Relaxed structures: F-43m CdS(110) on R-3m KErTe2(10-11)

6 cells of CdS(110) on 4 of KErTe2(10-11), with [1-10] along [01-1-1]; the film is strained by +2.7% and −2.9% in the plane and +0.6% along its normal. The learned potential PET-MAD placed the film on the substrate, for up to three pairs of terminations. DFT then relaxed up to 6 Å on each side of the interface, with the rest of the substrate held and the rest of the film rigid, and the same atoms of each slab alone.

The interface (66 Cd, 20 Er, 20 K, 66 S and 40 Te atoms), relaxed in r2SCAN+rVV10:
212
Lattice="-2.2142 8.2072 0 -15.4997 -8.2072 0 0 0 56" pbc="T T F"
K -11.105 -2.827 7.335
K -4.463 5.381 7.335
Te -8.864 -0.42 8.12
Te -13.269 -0.332 8.076
Te -4.412 -0.332 8.076
Te -2.221 7.787 8.12
Er -15.52 1.118 9.397
Er -6.663 1.118 9.397
Er -11.045 1.158 9.42
Er -2.188 1.158 9.42
Te -15.487 -5.034 10.203
Te -11.083 -4.987 10.163
Te -8.844 3.173 10.203
Te -4.441 3.22 10.163
K -13.328 -2.458 10.994
K -8.815 -2.474 11.01
K -6.685 5.75 10.994
K -2.172 5.733 11.01
Te -15.493 0.025 12.163
Te -11.08 0.018 12.163
Te -6.636 0.025 12.163
Te -2.223 0.018 12.163
Er -15.5 -6.195 13.064
Er -13.286 2.013 13.064
Er -8.857 2.013 13.064
Er -4.429 2.013 13.064
Te -13.286 -4.317 14.062
Te -8.857 -4.317 14.062
Te -6.643 3.891 14.062
Te -2.214 3.891 14.062
K -15.5 -1.792 14.958
K -11.071 -1.792 14.958
K -6.643 -1.792 14.958
K -4.428 6.415 14.958
Te -15.5 -7.475 15.854
Te -13.286 0.732 15.854
Te -8.857 0.732 15.854
Te -4.429 0.732 15.854
Er -13.286 -5.597 16.852
Er -11.071 2.61 16.852
Er -6.643 2.61 16.852
Er -2.214 2.61 16.852
Te -15.5 -3.719 17.85
Te -11.071 -3.719 17.85
Te -8.857 4.488 17.85
Te -4.429 4.488 17.85
K -13.286 -1.195 18.746
K -8.857 -1.195 18.746
K -4.428 -1.195 18.746
K -2.214 7.012 18.746
Te -13.286 -6.878 19.642
Te -11.071 1.33 19.642
Te -6.643 1.33 19.642
Te -2.214 1.33 19.642
Er -11.063 -5.038 20.567
Er -8.804 3.182 20.649
Er -15.553 -4.989 20.667
Er -4.436 3.22 20.757
Te -13.275 -3.079 21.427
Te -8.816 -3.13 21.496
Te -6.659 5.082 21.717
Te -2.242 5.115 21.699
K -15.675 -0.468 22.45
K -10.994 -0.598 22.49
K -2.255 -0.39 22.572
K -6.523 -0.588 22.78
Te -13.334 1.809 23.343
Te -8.784 1.904 23.5
Te -15.543 -6.117 23.573
Te -4.368 2.108 23.736
Er -8.926 -4.465 24.103
Er -13.213 -4.293 24.05
Er -6.621 3.952 24.623
Er -2.123 4.116 24.649
Te -11.02 -2.716 25.113
Te -15.155 -2.284 25.111
Te -4.429 5.966 25.252
Te -6.963 -2.808 25.564
K -12.909 -0.128 26.29
K -8.09 0.34 26.551
S -6.521 3.386 27.427
S -15.584 -7.664 27.497
S -1.628 4.339 27.519
Cd -9.072 -3.226 27.566
Cd -16.196 -1.393 27.594
S -12.141 2.534 27.639
S -5.341 -0.502 27.728
Cd -5.732 5.955 27.672
Cd -15.15 -5.298 28.034
Cd -4.711 1.834 28.14
S -10.699 -1.301 28.177
Cd -10.583 1.104 28.821
S -14.457 -0.609 29.493
S -13.334 -4.599 29.642
Cd -13.689 1.879 29.619
Cd -12.426 -2.189 29.732
Cd -1.192 0.287 29.724
Cd -7.809 3.429 29.665
S -7.618 -3.291 29.757
Cd -6.711 -0.942 29.77
S -4.373 6.155 29.806
Cd -2.534 4.457 29.9
S -8.444 0.983 30.031
S -3.097 2.006 29.995
S -12.115 2.045 31.717
S -15.339 -7.444 31.846
Cd -9.022 -3.733 31.831
S -16.461 -3.297 31.838
Cd -15.61 -0.885 31.784
Cd -14.582 -5.018 31.862
S -10.96 -2.039 31.858
S -5.405 -0.599 31.907
Cd -10.134 0.357 31.909
Cd -4.684 1.809 31.945
S -6.498 3.557 31.856
Cd -5.731 5.957 31.911
S -13.142 -4.719 33.935
S -7.606 -3.352 33.935
Cd -12.342 -2.306 33.936
Cd -6.806 -0.938 33.936
S -14.249 -0.616 33.935
Cd -1.27 0.43 33.936
S -8.714 0.752 33.935
Cd -13.449 1.798 33.936
S -3.178 2.12 33.935
Cd -7.913 3.165 33.936
Cd -2.377 4.533 33.936
S -4.285 6.223 33.935
S -15.356 -7.455 36.02
Cd -14.556 -5.042 36.021
Cd -9.02 -3.674 36.021
S -16.463 -3.352 36.02
S -10.928 -1.984 36.02
Cd -15.663 -0.938 36.021
S -5.392 -0.616 36.02
Cd -10.127 0.43 36.021
Cd -4.592 1.798 36.021
S -12.035 2.12 36.02
S -6.499 3.488 36.02
Cd -5.699 5.901 36.021
S -13.142 -4.719 38.106
S -7.606 -3.352 38.106
Cd -12.342 -2.306 38.107
Cd -6.806 -0.938 38.107
S -14.249 -0.616 38.106
Cd -1.27 0.43 38.107
S -8.714 0.752 38.106
Cd -13.449 1.798 38.107
S -3.178 2.12 38.106
Cd -7.913 3.165 38.107
Cd -2.377 4.533 38.107
S -4.285 6.223 38.106
S -15.356 -7.455 40.191
Cd -14.556 -5.042 40.192
Cd -9.02 -3.674 40.192
S -16.463 -3.352 40.191
S -10.928 -1.984 40.191
Cd -15.663 -0.938 40.192
S -5.392 -0.616 40.191
Cd -10.127 0.43 40.192
Cd -4.592 1.798 40.192
S -12.035 2.12 40.191
S -6.499 3.488 40.191
Cd -5.699 5.901 40.192
S -13.142 -4.719 42.277
S -7.606 -3.352 42.277
Cd -12.342 -2.306 42.277
Cd -6.806 -0.938 42.277
S -14.249 -0.616 42.277
Cd -1.27 0.43 42.277
S -8.714 0.752 42.277
Cd -13.449 1.798 42.277
S -3.178 2.12 42.277
Cd -7.913 3.165 42.277
Cd -2.377 4.533 42.277
S -4.285 6.223 42.277
Cd -14.597 -5.051 44.309
Cd -9.061 -3.683 44.309
Cd -15.704 -0.947 44.309
Cd -10.168 0.42 44.309
Cd -4.633 1.788 44.309
Cd -5.74 5.892 44.309
S -15.393 -7.467 44.387
S -16.5 -3.363 44.387
S -10.965 -1.995 44.387
S -5.429 -0.627 44.387
S -12.072 2.108 44.387
S -6.536 3.476 44.387
S -13.156 -4.731 46.385
S -7.62 -3.363 46.385
S -14.263 -0.627 46.385
S -8.728 0.74 46.385
S -3.192 2.108 46.385
S -4.299 6.212 46.385
Cd -12.365 -2.322 46.537
Cd -6.829 -0.954 46.537
Cd -1.294 0.414 46.537
Cd -13.472 1.782 46.537
Cd -7.937 3.15 46.537
Cd -2.401 4.517 46.537
Cd -14.985 -5.137 48.035
Cd -9.45 -3.769 48.035
Cd -16.093 -1.033 48.035
Cd -10.557 0.335 48.035
Cd -5.021 1.702 48.035
Cd -6.128 5.806 48.035
S -15.484 -7.476 48.652
S -16.591 -3.372 48.652
S -11.055 -2.005 48.652
S -5.52 -0.637 48.652
S -12.162 2.099 48.652
S -6.627 3.467 48.652

The strained slab of F-43m CdS(110) alone (66 Cd and 66 S atoms), relaxed in r2SCAN+rVV10:
132
Lattice="-2.2142 8.2072 0 -15.4997 -8.2072 0 0 0 34.56" pbc="T T F"
S -15.45 -7.462 6.734
S -16.559 -3.359 6.734
S -11.022 -1.991 6.736
S -5.489 -0.624 6.735
S -12.13 2.112 6.734
S -6.596 3.481 6.734
Cd -14.956 -5.123 7.348
Cd -9.42 -3.755 7.348
Cd -16.063 -1.019 7.348
Cd -10.526 0.349 7.347
Cd -4.993 1.716 7.349
Cd -6.1 5.821 7.349
Cd -12.337 -2.309 8.852
Cd -6.802 -0.94 8.851
Cd -1.266 0.428 8.85
Cd -13.444 1.797 8.851
Cd -7.91 3.164 8.852
Cd -2.373 4.532 8.852
S -13.131 -4.719 9.002
S -7.594 -3.351 9.002
S -14.238 -0.615 9.001
S -8.702 0.753 9.001
S -3.166 2.121 9.001
S -4.273 6.224 9.001
S -15.365 -7.46 11
S -16.471 -3.357 11
S -10.936 -1.988 11
S -5.402 -0.621 11
S -12.044 2.116 11
S -6.508 3.483 10.999
Cd -14.57 -5.047 11.079
Cd -9.034 -3.677 11.078
Cd -15.678 -0.942 11.078
Cd -10.141 0.427 11.078
Cd -4.606 1.794 11.078
Cd -5.713 5.898 11.077
S -13.113 -4.72 13.109
S -7.577 -3.352 13.109
Cd -12.312 -2.306 13.11
Cd -6.776 -0.938 13.11
S -14.22 -0.616 13.109
Cd -1.241 0.429 13.11
S -8.684 0.752 13.109
Cd -13.419 1.797 13.11
S -3.148 2.12 13.109
Cd -7.884 3.165 13.11
Cd -2.348 4.533 13.11
S -4.255 6.223 13.109
S -15.327 -7.456 15.195
Cd -14.526 -5.042 15.196
Cd -8.991 -3.674 15.196
S -16.434 -3.352 15.195
S -10.898 -1.984 15.195
Cd -15.633 -0.938 15.196
S -5.363 -0.616 15.195
Cd -10.098 0.429 15.196
Cd -4.562 1.797 15.196
S -12.005 2.12 15.195
S -6.47 3.487 15.195
Cd -5.669 5.901 15.196
S -13.113 -4.72 17.28
S -7.577 -3.352 17.28
Cd -12.312 -2.306 17.281
Cd -6.776 -0.938 17.281
S -14.22 -0.616 17.28
Cd -1.241 0.429 17.281
S -8.684 0.752 17.28
Cd -13.419 1.797 17.281
S -3.148 2.12 17.28
Cd -7.884 3.165 17.281
Cd -2.348 4.533 17.281
S -4.255 6.223 17.28
S -15.327 -7.456 19.365
Cd -14.526 -5.042 19.366
Cd -8.991 -3.674 19.366
S -16.434 -3.352 19.365
S -10.898 -1.984 19.365
Cd -15.633 -0.938 19.366
S -5.363 -0.616 19.365
Cd -10.098 0.429 19.366
Cd -4.562 1.797 19.366
S -12.005 2.12 19.365
S -6.47 3.487 19.365
Cd -5.669 5.901 19.366
S -13.113 -4.72 21.451
S -7.577 -3.352 21.451
Cd -12.312 -2.306 21.452
Cd -6.776 -0.938 21.452
S -14.22 -0.616 21.451
Cd -1.241 0.429 21.452
S -8.684 0.752 21.451
Cd -13.419 1.797 21.452
S -3.148 2.12 21.451
Cd -7.884 3.165 21.452
Cd -2.348 4.533 21.452
S -4.255 6.223 21.451
Cd -14.567 -5.051 23.483
Cd -9.032 -3.683 23.483
Cd -15.675 -0.948 23.483
Cd -10.139 0.42 23.483
Cd -4.603 1.788 23.483
Cd -5.71 5.892 23.483
S -15.364 -7.467 23.562
S -16.471 -3.363 23.562
S -10.935 -1.995 23.562
S -5.4 -0.628 23.562
S -12.042 2.108 23.562
S -6.507 3.476 23.562
S -13.127 -4.731 25.56
S -7.591 -3.363 25.56
S -14.234 -0.628 25.56
S -8.698 0.74 25.56
S -3.162 2.108 25.56
S -4.269 6.212 25.56
Cd -12.335 -2.322 25.711
Cd -6.8 -0.954 25.711
Cd -1.264 0.414 25.711
Cd -13.443 1.781 25.711
Cd -7.907 3.149 25.711
Cd -2.371 4.517 25.711
Cd -14.956 -5.137 27.209
Cd -9.42 -3.769 27.209
Cd -16.063 -1.034 27.209
Cd -10.527 0.334 27.209
Cd -4.992 1.702 27.209
Cd -6.099 5.806 27.209
S -15.454 -7.476 27.826
S -16.561 -3.373 27.826
S -11.026 -2.005 27.826
S -5.49 -0.637 27.826
S -12.133 2.099 27.826
S -6.597 3.467 27.826
